Relaxed structures: R-3m RbLaS2(10-14) on I-42d CuPN2(101)

1 cell of RbLaS2(10-14) on 2 of CuPN2(101), with [1-210] along [010]; the film is strained by +3.6% and −2.4% in the plane and +0.1% along its normal. The learned potential PET-MAD placed the film on the substrate, for up to three pairs of terminations. DFT then relaxed up to 6 Å on each side of the interface, with the rest of the substrate held and the rest of the film rigid, and the same atoms of each slab alone.

The interface (20 Cu, 6 La, 40 N, 20 P, 6 Rb and 12 S atoms), relaxed in r2SCAN+rVV10:
104
Lattice="4.45 0 0 0 8.8651 0 0 0 50.4" pbc="T T F"
Cu 0.013 6.995 6.603
N 1.547 8.017 6.716
Cu 0.218 0.445 7.42
N 1.122 2.101 8.025
P 4.418 3.327 8.028
N 3.306 6.464 8.052
P 2.208 7.699 8.123
N 3.008 0.247 8.661
N 0.755 4.657 8.713
P 2.24 1.656 9.102
P 0.005 6.029 9.127
N 3.362 2.832 9.367
N 1.129 7.242 9.37
Cu 2.23 4.378 10.005
Cu 0.007 8.808 10.058
N 1.469 1.325 10.575
N 3.678 5.767 10.595
Cu 4.431 2.68 11.041
Cu 2.224 7.136 11.056
N 1.111 4.273 11.85
N 3.335 8.707 11.855
P 2.218 1.048 11.994
P 4.445 5.477 12
N 2.961 2.434 12.495
N 0.736 6.867 12.495
P 2.225 3.821 12.976
P 0 8.254 12.976
N 1.113 0.587 13.131
N 3.337 5.02 13.131
Cu 0 2.164 13.938
Cu 2.225 6.596 13.938
N 1.489 3.551 14.419
N 3.714 7.983 14.419
Cu 2.225 0.506 14.9
Cu 0 4.938 14.9
N 3.337 2.082 15.707
N 1.113 6.515 15.707
P 2.225 3.28 15.863
P 0 7.713 15.863
N 0.736 0.235 16.344
N 2.961 4.668 16.344
P 0 1.623 16.825
P 2.225 6.055 16.825
N 1.113 2.821 16.98
N 3.337 7.253 16.98
Cu 0 4.397 17.787
Cu 2.225 8.83 17.787
N 3.714 1.352 18.268
N 1.489 5.785 18.268
Cu 2.225 2.74 18.749
Cu 0 7.172 18.749
N 3.337 4.316 19.556
N 1.113 8.749 19.556
P 0 1.082 19.711
P 2.225 5.514 19.711
N 0.736 2.469 20.193
N 2.961 6.902 20.193
P 4.442 3.858 20.688
P 2.217 8.285 20.692
N 3.34 0.624 20.846
N 1.114 5.056 20.837
Cu 2.214 2.207 21.653
Cu 0.012 6.617 21.654
N 3.685 3.582 22.113
N 1.469 8.013 22.117
Cu 4.433 0.584 22.661
Cu 2.225 4.985 22.679
N 1.122 2.114 23.333
N 3.377 6.562 23.33
P 0.004 3.317 23.587
P 2.239 7.753 23.581
N 2.978 0.271 24.021
N 0.753 4.694 24.026
P 4.448 6.08 24.544
P 2.193 1.642 24.61
N 3.361 2.829 24.681
N 1.143 7.257 24.675
N 3.69 5.834 25.924
Cu 2.638 4.112 26.012
Cu 2.17 7.001 26.358
Rb 4.268 1.123 27.397
S 1.945 3.675 28.075
La 4.199 5.544 28.319
S 1.946 7.566 28.438
S 4.196 5.734 31.185
Rb 1.974 3.138 31.311
La 1.976 7.658 31.363
S 4.199 0.657 31.54
S 1.973 7.695 34.232
La 4.196 0.734 34.446
Rb 4.196 5.168 34.447
S 1.97 2.642 34.66
S 4.198 0.814 37.35
La 1.971 2.718 37.564
Rb 1.971 7.152 37.564
S 4.194 4.626 37.778
S 1.971 2.781 40.476
Rb 4.196 0.287 40.656
La 4.195 4.661 40.689
S 1.966 6.62 40.819
S 4.198 4.839 43.544
La 1.966 6.807 43.589
Rb 1.972 2.274 43.894
S 4.192 8.555 43.908

The strained slab of R-3m RbLaS2(10-14) alone (6 La, 6 Rb and 12 S atoms), relaxed in r2SCAN+rVV10:
24
Lattice="4.45 0 0 0 8.8651 0 0 0 30.24" pbc="T T F"
Rb 4.159 1.173 7.209
S 1.933 3.76 7.215
La 4.159 5.522 7.515
S 1.933 7.475 7.561
S 4.159 5.704 10.292
La 1.934 7.647 10.433
Rb 1.934 3.163 10.473
S 4.16 0.661 10.646
S 1.938 7.673 13.347
La 4.161 0.713 13.561
Rb 4.161 5.146 13.561
S 1.934 2.62 13.775
S 4.163 0.792 16.465
La 1.936 2.696 16.679
Rb 1.936 7.13 16.679
S 4.159 4.604 16.893
S 1.936 2.759 19.591
Rb 4.161 0.265 19.77
La 4.159 4.639 19.804
S 1.931 6.598 19.934
S 4.162 4.817 22.659
La 1.93 6.785 22.704
Rb 1.936 2.252 23.009
S 4.157 8.533 23.023
